Relaxed point defects in LaCuSe2 (P21/c)

Each is one defect in a periodic cell, named by the atoms that it adds and removes. Nearby atoms may have rearranged, and its site needn't be the most stable one. Unless it was free, the lattice is the bulk crystal's, which may come from another functional.

One Se vacancy (Cu12La12Se23, charge +2), loosely relaxed in r2SCAN:
47
Lattice="-6.8539 -7.5931 -0.0206 0.9378 -7.5931 -7.1832 5.9161 -7.5931 7.2038" pbc="T T T"
La -3.913 -14.901 -5.733
Se 0.147 -8.429 -5.587
La -1.445 -10.995 -4.988
Cu -0.035 -13.936 -3.914
Cu -0.186 -6.876 -3.778
Se -3.561 -16.949 -3.561
Se -2.488 -13.415 -3.601
Se -3.563 -9.351 -3.575
Cu 0.916 -9.053 -3.281
La 2.401 -11.818 -2.052
Se -0.317 -18.002 -1.998
La -4.358 -11.729 -1.967
Se -0.293 -2.958 -2.029
Se -0.402 -10.571 -1.933
Cu -0.915 -20.271 -1.672
Se 0.796 -14.333 -1.608
Se 0.85 -6.665 -1.631
La -2.017 -15.533 -1.446
La -1.941 -8.004 -1.391
Cu -0.382 -12.602 -0.29
Cu -0.41 -5.012 -0.324
Se 2.848 -17.267 0.049
Se 2.758 -9.659 0.031
Se -2.808 -5.526 0.036
Cu 0.496 -17.216 0.061
Se -2.761 -13.121 0.092
Se 4.225 -13.08 0.081
Se -4.046 -9.671 0.074
Cu 0.418 -2.642 0.338
Cu 0.384 -10.171 0.375
La 1.992 -14.755 1.504
La 1.897 -7.201 1.468
Se -0.827 -16.069 1.632
Se -0.861 -8.436 1.618
Se 0.424 -12.224 2.008
Se 0.362 -4.651 2.01
La -2.366 -10.996 2.206
La 4.368 -10.908 2.171
Cu -0.846 -13.935 3.23
Se 3.586 -13.436 3.628
Se 2.375 -9.306 3.632
Se 3.57 -5.899 3.645
Cu 0.014 -8.744 3.872
Cu 0.001 -16.332 3.954
La 1.476 -11.773 5.077
Se -0.056 -14.354 5.567
La 4.031 -8.064 5.777

One Se vacancy (Cu12La12Se23, charge -2), relaxed in r2SCAN:
47
Lattice="-6.8539 -7.5931 -0.0206 0.9378 -7.5931 -7.1832 5.9161 -7.5931 7.2038" pbc="T T T"
La -4.257 -14.553 -5.769
Se 0.045 -8.472 -5.577
La -1.472 -10.989 -5.069
Cu -0.024 -13.927 -3.929
Cu 0.362 -6.002 -3.86
Se -3.618 -16.847 -3.627
Se -2.442 -13.44 -3.649
Se -3.597 -9.409 -3.606
Cu 0.866 -8.712 -3.254
Se -0.386 -17.998 -2.214
La -4.511 -11.841 -2.1
La 2.423 -11.739 -2.137
Se -0.355 -10.511 -1.998
Se -0.367 -2.973 -1.988
Se 0.821 -14.289 -1.647
La -1.936 -15.598 -1.498
Se 0.795 -6.802 -1.453
La -1.997 -7.998 -1.422
Cu -0.415 -12.571 -0.376
Cu -0.452 -5.015 -0.305
Cu -0.343 -20.171 -0.218
Se 2.792 -17.224 -0.016
Se 4.098 -13.166 -0.001
Se -2.782 -13.144 -0.005
Se -4.129 -9.606 0.03
Se -2.847 -5.5 -0.009
Se 2.889 -9.739 0.055
Cu 0.481 -10.214 0.318
Cu 0.347 -2.546 0.329
Cu 0.514 -18.066 0.443
La 1.941 -7.246 1.443
La 1.964 -14.8 1.503
Se -0.809 -8.471 1.524
Se -0.728 -16.186 1.578
Se 0.34 -12.287 1.959
Se 0.35 -4.67 1.994
La -2.403 -10.947 2.12
La 4.731 -11.191 2.17
Cu -0.934 -14.042 3.172
Se 2.393 -9.361 3.561
Se 3.543 -5.858 3.578
Se 3.545 -13.505 3.663
Cu -0.011 -8.736 3.821
Cu -0.048 -16.376 3.952
La 1.357 -11.764 5.068
Se -0.168 -14.32 5.522
La 3.971 -8.017 5.7

One La vacancy (Cu12La11Se24, charge -3), relaxed in r2SCAN:
47
Lattice="-6.8539 -7.5931 -0.0206 0.9378 -7.5931 -7.1832 5.9161 -7.5931 7.2038" pbc="T T T"
Se 0.03 -8.5 -5.585
La -1.502 -11.031 -5.061
Cu 0.059 -6.45 -4.008
Cu -0.004 -13.911 -3.905
Se -3.575 -16.961 -3.604
Se -2.378 -13.492 -3.646
Se -3.551 -9.287 -3.591
Cu 0.912 -8.843 -3.325
La -4.412 -11.809 -2.186
La 2.386 -11.738 -2.144
Se -0.35 -18.092 -1.995
Se -0.378 -10.49 -1.955
Se -0.33 -2.93 -2.009
Se 0.827 -14.31 -1.605
Se 0.812 -6.729 -1.624
La -1.979 -15.565 -1.546
La -2.049 -7.95 -1.338
Cu -0.416 -12.564 -0.369
Cu -0.39 -4.985 -0.352
Cu -0.366 -20.239 -0.301
Se 2.768 -17.24 -0.003
Se -2.794 -13.157 -0.008
Se 4.062 -13.096 -0.005
Se -4.057 -9.721 -0.031
Se 2.813 -9.681 0.041
Se -2.747 -5.439 -0.034
Cu 0.418 -2.525 0.335
Cu 0.409 -17.864 0.386
Cu 0.418 -10.204 0.365
La 1.919 -7.203 1.449
La 1.929 -14.797 1.46
Se -0.823 -16.049 1.596
Se -0.81 -8.473 1.623
Se 0.375 -19.855 1.984
Se 0.346 -12.248 1.978
Se 0.368 -4.67 1.992
La -2.471 -10.97 2.112
La 4.536 -11.024 2.19
Cu -0.915 -13.942 3.278
Se 3.554 -13.476 3.595
Se 2.384 -9.294 3.631
Se 3.53 -5.873 3.614
Cu -0.026 -16.381 3.932
Cu -0.031 -8.771 3.934
La 1.479 -11.784 5.064
Se -0.082 -14.307 5.512
La 4.056 -7.99 5.807

One Cu vacancy (Cu11La12Se24, charge -1), relaxed in r2SCAN:
47
Lattice="-6.8539 -7.5931 -0.0206 0.9378 -7.5931 -7.1832 5.9161 -7.5931 7.2038" pbc="T T T"
La -4.003 -14.782 -5.761
Se 0.122 -8.476 -5.552
La -1.479 -10.995 -5.08
Cu 0.041 -13.997 -3.939
Cu 0.038 -6.352 -3.913
Se -3.558 -16.886 -3.59
Se -2.349 -13.473 -3.616
Se -3.564 -9.326 -3.619
Cu 0.908 -8.791 -3.226
La -4.458 -11.794 -2.187
La 2.409 -11.761 -2.134
Se -0.371 -18.122 -2.026
Se -0.369 -10.513 -1.987
Se -0.353 -2.939 -1.983
Se 0.831 -14.302 -1.619
Se 0.825 -6.73 -1.594
La -1.948 -7.975 -1.466
La -1.898 -15.593 -1.444
Cu -0.407 -20.192 -0.357
Cu -0.416 -12.573 -0.363
Cu -0.399 -5.004 -0.331
Se 2.878 -17.232 -0.019
Se -2.794 -13.092 -0.021
Se 4.056 -13.106 0.011
Se -4.054 -9.676 -0.011
Se 2.803 -9.674 0.014
Se -2.793 -5.51 -0.022
Cu 0.415 -2.601 0.343
Cu 0.419 -10.215 0.357
La 1.888 -14.844 1.419
La 1.971 -7.194 1.453
Se -0.809 -8.449 1.591
Se -0.912 -15.979 1.674
Se 0.338 -19.872 1.991
Se 0.357 -12.26 1.974
Se 0.359 -4.666 1.989
La -2.367 -10.984 2.175
La 4.488 -11 2.161
Cu -0.961 -14.046 3.206
Se 3.533 -13.479 3.579
Se 2.364 -9.297 3.59
Se 3.526 -5.84 3.615
Cu -0.035 -16.44 3.903
Cu -0.043 -8.819 3.915
La 1.448 -11.729 5.063
Se -0.09 -14.29 5.562
La 4.009 -7.978 5.751

One interstitial Se atom (Cu12La12Se25, charge -2), relaxed in r2SCAN:
49
Lattice="-6.8539 -7.5931 -0.0206 0.9378 -7.5931 -7.1832 5.9161 -7.5931 7.2038" pbc="T T T"
La -3.975 -14.793 -5.782
Se 0.151 -8.462 -5.627
La -1.434 -10.933 -5.082
Cu 0.045 -13.879 -4.019
Cu 0.002 -6.291 -3.933
Se -3.474 -16.855 -3.667
Se -2.343 -13.387 -3.656
Se -3.565 -9.309 -3.605
Cu 0.99 -8.707 -3.353
Se -0.332 -10.405 -2.202
La -4.414 -11.758 -2.138
La 2.503 -11.716 -2.126
Se -0.377 -3.017 -1.978
Se -0.389 -18.091 -1.921
Se 0.943 -14.377 -1.829
Se 0.849 -6.698 -1.659
La -1.806 -15.476 -1.564
La -1.94 -7.968 -1.495
Cu -0.439 -12.558 -0.668
Cu -0.357 -4.992 -0.361
Cu -0.237 -20.306 -0.304
Se 2.942 -9.281 -0.192
Se 4.285 -13.201 -0.064
Se -2.664 -13.066 0.004
Se -3.983 -9.71 0.014
Se -2.732 -5.521 0.017
Se 2.746 -17.199 0.069
Cu 0.412 -9.839 0.105
Cu 0.468 -2.584 0.297
Cu 0.406 -17.857 0.386
Se 1.52 -11.889 0.535
La 1.956 -7.159 1.439
La 1.777 -14.639 1.458
Se -0.889 -16.133 1.62
Se -0.841 -8.447 1.555
La 4.271 -11.038 1.933
Se 0.404 -4.613 1.945
Se 0.362 -19.819 2.028
La -2.286 -11.047 2.221
Se 0.018 -12.66 2.853
Cu -1.217 -14.488 3.524
Se 3.546 -13.452 3.569
Se 2.336 -9.405 3.552
Se 3.428 -5.942 3.634
Cu -0.039 -16.649 3.865
Cu -0.04 -8.825 3.885
La 1.459 -11.798 5.162
Se -0.04 -14.495 5.749
La 3.967 -8.089 5.783

One interstitial La atom (Cu12La13Se24, charge +3), loosely relaxed in r2SCAN:
49
Lattice="-6.8539 -7.5931 -0.0206 0.9378 -7.5931 -7.1832 5.9161 -7.5931 7.2038" pbc="T T T"
La -3.663 -14.908 -5.881
Se 0.46 -8.888 -5.814
La -1.472 -11.052 -5.128
La -0.285 -6.48 -4.713
Cu 0.087 -14.009 -3.991
Se -3.517 -16.94 -3.667
Se -2.289 -13.498 -3.693
Se -3.481 -9.278 -3.735
Cu 0.979 -8.994 -3.291
La -4.331 -11.787 -2.292
La 2.454 -11.802 -2.158
Se -0.363 -10.608 -2.062
Cu -1.132 -4.974 -2.115
Se -0.455 -18.108 -2.024
Se 0.768 -6.741 -1.857
Se 0.852 -14.318 -1.674
La -1.939 -15.563 -1.528
La -1.93 -8.153 -1.498
Cu -0.376 -20.181 -0.437
Cu -0.424 -12.622 -0.407
Se -2.818 -13.139 -0.079
Se -3.984 -9.788 -0.134
Se 2.731 -9.63 -0.094
Se -2.71 -5.477 -0.137
Se 2.845 -17.195 -0.044
Se 4.147 -13.139 0.079
Cu -0.311 -5.547 0.056
Cu 0.589 -3.025 0.115
Cu 0.408 -17.7 0.241
Cu 0.366 -10.19 0.279
La 1.742 -14.775 1.265
Se -0.899 -16.027 1.526
Se -0.853 -8.449 1.531
La 2.027 -7.225 1.48
Se 0.687 -19.684 1.74
Se 0.342 -12.2 1.903
Se 0.474 -4.682 2.041
La -2.397 -11.048 2.076
La 4.308 -10.785 2.09
Cu -0.865 -13.897 3.239
Se 3.144 -13.405 3.604
Se 2.292 -9.309 3.591
Se 3.609 -5.881 3.61
Cu 0.08 -16.282 3.772
Cu -0.103 -8.816 3.853
Se 5.694 -10.415 5.015
La 1.298 -11.692 5.083
Se -0.063 -14.359 5.531
La 4.009 -8.009 5.665

One interstitial Cu atom (Cu13La12Se24, charge +1), relaxed in r2SCAN:
49
Lattice="-6.8539 -7.5931 -0.0206 0.9378 -7.5931 -7.1832 5.9161 -7.5931 7.2038" pbc="T T T"
La -3.976 -14.808 -5.769
Se 0.189 -8.609 -5.568
La -1.483 -11.057 -5.105
Cu 0.037 -14 -3.96
Se -3.532 -16.918 -3.634
Se -2.347 -13.487 -3.637
Se -3.527 -9.319 -3.643
Cu 0.959 -8.885 -3.208
Cu -0.159 -5.321 -3.138
La 2.373 -11.79 -2.219
La -4.287 -11.756 -2.106
Se -0.291 -2.994 -2.067
Se -0.376 -18.13 -1.996
Se -0.393 -10.56 -2.001
Se 0.835 -14.325 -1.646
Se 0.927 -6.787 -1.636
La -1.928 -15.58 -1.485
La -1.891 -7.99 -1.491
Cu -0.392 -20.226 -0.416
Cu -0.405 -12.583 -0.39
Cu -0.368 -5.127 -0.321
Se 2.748 -9.652 -0.074
Se -2.784 -5.538 -0.066
Se 2.796 -17.283 -0.019
Se -2.755 -13.142 0.017
Se 4.038 -13.116 -0.05
Se -4.011 -9.659 -0.022
Cu 0.471 -2.677 0.244
Cu 0.401 -17.833 0.327
Cu 0.403 -10.216 0.342
La 1.886 -14.823 1.38
La 1.92 -7.202 1.434
Se -0.842 -16.064 1.573
Se -0.829 -8.476 1.597
Cu 5.427 -13.944 1.752
Se 0.342 -19.826 1.975
Se 0.373 -12.271 1.965
Se 0.372 -4.655 1.959
La -2.382 -11.021 2.144
La 4.352 -10.902 2.059
Cu -0.909 -13.994 3.216
Se 3.504 -13.472 3.531
Se 2.343 -9.316 3.58
Se 3.556 -5.908 3.589
Cu 0.004 -16.44 3.862
Cu -0.049 -8.808 3.908
La 1.431 -11.789 5.015
Se -0.095 -14.361 5.53
La 4.005 -8.034 5.72

La in place of one Cu atom (Cu11La13Se24, charge +2), loosely relaxed in r2SCAN:
48
Lattice="-6.8539 -7.5931 -0.0206 0.9378 -7.5931 -7.1832 5.9161 -7.5931 7.2038" pbc="T T T"
La -3.921 -14.864 -5.759
Se 0.172 -8.482 -5.59
La -1.302 -11.02 -5.01
Cu 0.037 -14 -3.932
Se -3.66 -9.334 -3.807
Cu -0.049 -6.61 -3.847
Se -3.561 -16.943 -3.622
Se -2.368 -13.452 -3.638
Cu 0.909 -8.89 -3.261
La -4.477 -11.81 -2.187
La 2.346 -11.792 -2.169
Se -0.419 -10.528 -1.994
Se -0.378 -2.959 -2.013
Se -0.34 -18.119 -1.904
Se 0.776 -14.362 -1.554
Se 0.817 -6.745 -1.576
La -2.051 -15.522 -1.511
La -1.95 -7.996 -1.452
Cu -0.41 -20.28 -0.456
Cu -0.432 -12.574 -0.355
Cu -0.408 -5.012 -0.333
Se 3.235 -17.209 -0.116
Se -4.057 -9.687 -0.092
Se -2.807 -13.074 -0.033
Se 4.078 -13.067 -0.036
Se 2.744 -9.672 -0.028
Se -2.8 -5.495 -0.018
Cu 0.364 -10.144 0.323
Cu 0.442 -2.622 0.296
La 0.704 -17.711 0.852
La 2.018 -14.546 1.388
La 1.964 -7.197 1.447
Se -0.865 -8.441 1.623
Se -1.19 -15.81 1.784
Se 0.131 -20.137 2.048
Se 0.378 -12.176 1.971
Se 0.407 -4.694 1.984
La -2.428 -10.974 2.106
La 4.219 -10.993 2.199
Cu -0.886 -13.849 3.29
Se 3.55 -13.5 3.616
Se 2.301 -9.258 3.609
Se 3.548 -5.777 3.607
Cu -0.07 -16.436 3.902
Cu -0.071 -8.798 3.932
La 1.518 -11.8 4.989
Se 0.016 -14.324 5.529
La 4.127 -7.911 5.62

Cu in place of one La atom (Cu13La11Se24, charge -2), loosely relaxed in r2SCAN:
48
Lattice="-6.8539 -7.5931 -0.0206 0.9378 -7.5931 -7.1832 5.9161 -7.5931 7.2038" pbc="T T T"
Se -0.002 -8.507 -5.667
La -1.528 -11.031 -5.15
Cu 0.084 -6.499 -4.092
Cu 0.026 -14.031 -4
Se -3.54 -9.276 -3.656
Se -3.55 -16.975 -3.645
Se -2.374 -13.474 -3.628
Cu -4.379 -14.714 -3.477
Cu 0.839 -9.005 -3.465
La 2.388 -11.772 -2.168
La -4.4 -11.704 -2.156
Se -0.336 -18.126 -2.071
Se -0.319 -2.898 -2.067
Se -0.396 -10.51 -2.01
Se 0.836 -14.312 -1.667
Se 0.824 -6.7 -1.66
La -1.894 -15.609 -1.493
La -2.057 -7.931 -1.381
Cu -0.367 -20.236 -0.353
Cu -0.413 -12.593 -0.408
Cu -0.386 -4.884 -0.399
Se 2.765 -17.24 -0.072
Se -2.723 -5.437 -0.062
Se -2.782 -13.149 -0.032
Se 4.066 -13.092 -0.048
Se -4.054 -9.655 -0.012
Se 2.817 -9.679 -0.015
Cu 0.397 -17.842 0.299
Cu 0.444 -10.229 0.313
Cu 0.426 -2.462 0.26
La 1.962 -14.799 1.39
La 1.951 -7.203 1.409
Se -0.807 -16.056 1.529
Se -0.785 -8.47 1.555
Se 0.403 -19.868 1.924
Se 0.379 -12.252 1.921
Se 0.349 -4.696 1.965
La -2.416 -10.972 2.056
La 4.554 -11.03 2.129
Cu -0.897 -13.895 3.241
Se 3.593 -13.484 3.527
Se 2.4 -9.306 3.562
Se 3.545 -5.854 3.553
Cu -0.008 -16.331 3.863
Cu -0.007 -8.833 3.864
La 1.51 -11.808 5.031
Se -0.072 -14.31 5.46
La 4.051 -7.967 5.733
